Relaxed structures: Fm-3m Cu(110) on P2/c Lu2WO6(100)

6 cells of Cu(110) on 1 of Lu2WO6(100), with [1-10] along [010]; the film is strained by +3.7% and +3.2% in the plane and −2.0% along its normal. The learned potential PET-MAD placed the film on the substrate, for up to three pairs of terminations. DFT then relaxed up to 6 Å on each side of the interface, with the rest of the substrate held and the rest of the film rigid, and the same atoms of each slab alone.

The interface (Cu60Lu24O72W12), relaxed in r2SCAN+rVV10:
168
Lattice="5.2086 0 0 0 11.1055 0 0 0 48" pbc="T T F"
O 4.827 1.663 6.889
O 0.632 6.899 6.856
Lu 1.063 3.224 7.473
O 3.104 10.812 7.682
O 2.074 5.017 7.906
W 4.008 1.035 8.391
W 1.251 6.793 8.446
O 2.671 2.423 8.451
O 2.708 7.952 8.536
O 5.172 2.927 9.16
O 0.293 8.325 9.187
Lu 1.792 9.831 9.216
O 0.232 0.312 9.293
Lu 3.547 4.454 9.399
O 5.096 5.864 9.435
O 2.907 0.546 10.171
O 2.461 6.074 10.307
Lu 4.005 7.578 10.587
Lu 1.265 1.981 10.722
O 2.772 3.5 11.135
O 2.453 9.113 11.114
O 5.092 9.329 11.742
O 0.137 3.743 11.767
Lu 1.642 5.328 12.126
Lu 3.568 10.828 12.136
O 5.039 1.336 12.187
O 0.17 6.928 12.199
W 3.932 3.013 12.712
W 1.277 8.565 12.712
O 2.504 1.693 12.785
O 2.705 7.246 12.785
O 3.386 4.669 13.36
O 1.823 10.222 13.36
O 0.727 5.125 14.196
O 4.481 10.677 14.196
Lu 0.957 1.065 14.303
Lu 4.252 6.618 14.303
O 4.481 2.559 14.411
O 0.727 8.112 14.411
O 1.823 3.015 15.246
O 3.386 8.568 15.246
O 2.504 0.438 15.821
O 2.705 5.991 15.821
W 1.277 4.671 15.895
W 3.932 10.224 15.895
O 5.023 0.779 16.389
Lu 3.568 2.396 16.447
O 0.185 6.331 16.389
Lu 1.641 7.948 16.447
O 5.043 3.934 16.836
O 0.165 9.486 16.836
O 2.411 4.149 17.474
O 2.797 9.702 17.474
Lu 1.242 0.105 17.904
Lu 3.966 5.658 17.904
O 2.797 1.613 18.335
O 2.411 7.166 18.335
O 0.165 1.829 18.973
O 5.043 7.382 18.973
Lu 1.641 3.367 19.361
O 0.185 4.984 19.42
Lu 3.568 8.92 19.361
O 5.023 10.537 19.42
W 3.932 1.091 19.915
W 1.277 6.644 19.915
O 2.705 5.325 19.988
O 2.504 10.878 19.988
O 3.386 2.748 20.562
O 1.823 8.301 20.562
O 0.727 3.204 21.398
O 4.481 8.757 21.398
Lu 4.252 4.697 21.506
Lu 0.957 10.25 21.506
O 4.481 0.638 21.613
O 0.727 6.191 21.613
O 1.823 1.094 22.449
O 3.386 6.647 22.449
O 2.706 4.062 23.034
O 2.514 9.627 23.025
W 1.277 2.74 23.084
W 3.93 8.307 23.093
O 0.173 4.409 23.577
Lu 1.63 6.04 23.636
O 5.037 9.976 23.606
Lu 3.563 0.444 23.662
O 5.057 2.004 24.039
O 0.156 7.573 24.02
O 2.431 2.217 24.67
O 2.756 7.751 24.658
Lu 3.963 3.746 25.056
Lu 1.22 9.282 25.192
O 2.385 5.246 25.524
O 2.808 10.792 25.549
O 5.081 5.51 26.157
O 0.18 10.969 26.448
Lu 1.7 1.335 26.48
Lu 3.478 6.977 26.517
O 4.874 8.565 26.505
O 0.151 2.931 26.628
W 1.248 4.685 27.126
O 2.447 8.853 27.132
O 2.598 3.296 27.183
W 3.884 10.067 27.237
O 3.255 0.741 27.909
O 2.317 5.849 28.056
Lu 4.167 2.714 28.437
O 0.172 4.528 28.608
O 4.286 9.598 28.92
Cu 2.675 5.199 30.188
Cu 2.698 1.17 30.27
Cu 0.192 8.747 30.295
Cu 2.779 8.783 30.287
Cu 0.208 1.24 30.423
Cu 0.046 5.113 30.401
Cu 1.455 3.175 31.316
Cu 3.985 3.127 31.353
Cu 1.42 6.95 31.426
Cu 4.024 6.926 31.456
Cu 1.449 10.52 31.5
Cu 4.051 10.586 31.534
Cu 2.73 5.014 32.596
Cu 2.708 1.309 32.682
Cu 0.131 5.008 32.712
Cu 0.118 8.712 32.715
Cu 2.733 8.709 32.706
Cu 0.11 1.32 32.767
Cu 1.428 3.169 33.879
Cu 4.019 3.171 33.896
Cu 1.429 6.845 33.927
Cu 4.025 6.843 33.933
Cu 1.416 10.567 33.95
Cu 4.023 10.563 33.956
Cu 2.726 1.321 35.137
Cu 2.725 4.995 35.111
Cu 0.12 8.7 35.148
Cu 2.72 8.706 35.143
Cu 0.119 1.323 35.172
Cu 0.119 4.997 35.151
Cu 1.422 3.155 36.38
Cu 4.027 3.155 36.38
Cu 1.422 6.856 36.38
Cu 4.027 6.856 36.38
Cu 1.422 10.558 36.38
Cu 4.027 10.558 36.38
Cu 0.123 1.303 37.598
Cu 2.727 1.303 37.598
Cu 0.123 5.005 37.598
Cu 2.727 5.005 37.598
Cu 0.123 8.707 37.598
Cu 2.727 8.707 37.598
Cu 1.429 3.155 38.798
Cu 4.033 3.155 38.798
Cu 1.429 6.856 38.798
Cu 4.033 6.856 38.798
Cu 1.429 10.558 38.798
Cu 4.033 10.558 38.798
Cu 0.124 1.301 40.099
Cu 2.728 1.301 40.099
Cu 0.124 5.003 40.099
Cu 2.728 5.003 40.099
Cu 0.124 8.704 40.099
Cu 2.728 8.704 40.099
Cu 1.424 3.151 41.17
Cu 4.029 3.151 41.17
Cu 1.424 6.853 41.17
Cu 4.029 6.853 41.17
Cu 1.424 10.555 41.17
Cu 4.029 10.555 41.17

The strained slab of Fm-3m Cu(110) alone (Cu60), relaxed in r2SCAN+rVV10:
60
Lattice="5.2086 0 0 0 11.1055 0 0 0 24" pbc="T T F"
Cu 0.121 1.293 6.583
Cu 2.725 1.293 6.583
Cu 0.121 4.995 6.583
Cu 2.725 4.995 6.583
Cu 0.121 8.696 6.583
Cu 2.725 8.696 6.583
Cu 1.423 3.144 7.643
Cu 4.027 3.144 7.643
Cu 1.423 6.846 7.643
Cu 4.027 6.846 7.643
Cu 1.423 10.547 7.643
Cu 4.027 10.547 7.643
Cu 0.121 1.293 8.947
Cu 2.725 1.293 8.947
Cu 0.121 4.995 8.947
Cu 2.725 4.995 8.947
Cu 0.121 8.697 8.947
Cu 2.725 8.697 8.947
Cu 1.422 3.144 10.154
Cu 4.026 3.144 10.154
Cu 1.422 6.846 10.154
Cu 4.026 6.846 10.154
Cu 1.422 10.548 10.154
Cu 4.026 10.548 10.154
Cu 0.118 1.293 11.382
Cu 2.722 1.293 11.382
Cu 0.118 4.995 11.382
Cu 2.722 4.995 11.382
Cu 0.118 8.697 11.382
Cu 2.722 8.697 11.382
Cu 1.419 3.144 12.611
Cu 4.024 3.144 12.611
Cu 1.419 6.846 12.611
Cu 4.024 6.846 12.611
Cu 1.419 10.548 12.611
Cu 4.024 10.548 12.611
Cu 0.12 1.293 13.829
Cu 2.724 1.293 13.829
Cu 0.12 4.995 13.829
Cu 2.724 4.995 13.829
Cu 0.12 8.697 13.829
Cu 2.724 8.697 13.829
Cu 1.426 3.144 15.029
Cu 4.03 3.144 15.029
Cu 1.426 6.846 15.029
Cu 4.03 6.846 15.029
Cu 1.426 10.548 15.029
Cu 4.03 10.548 15.029
Cu 0.121 1.291 16.33
Cu 2.725 1.291 16.33
Cu 0.121 4.992 16.33
Cu 2.725 4.992 16.33
Cu 0.121 8.694 16.33
Cu 2.725 8.694 16.33
Cu 1.421 3.141 17.401
Cu 4.026 3.141 17.401
Cu 1.421 6.843 17.401
Cu 4.026 6.843 17.401
Cu 1.421 10.544 17.401
Cu 4.026 10.544 17.401
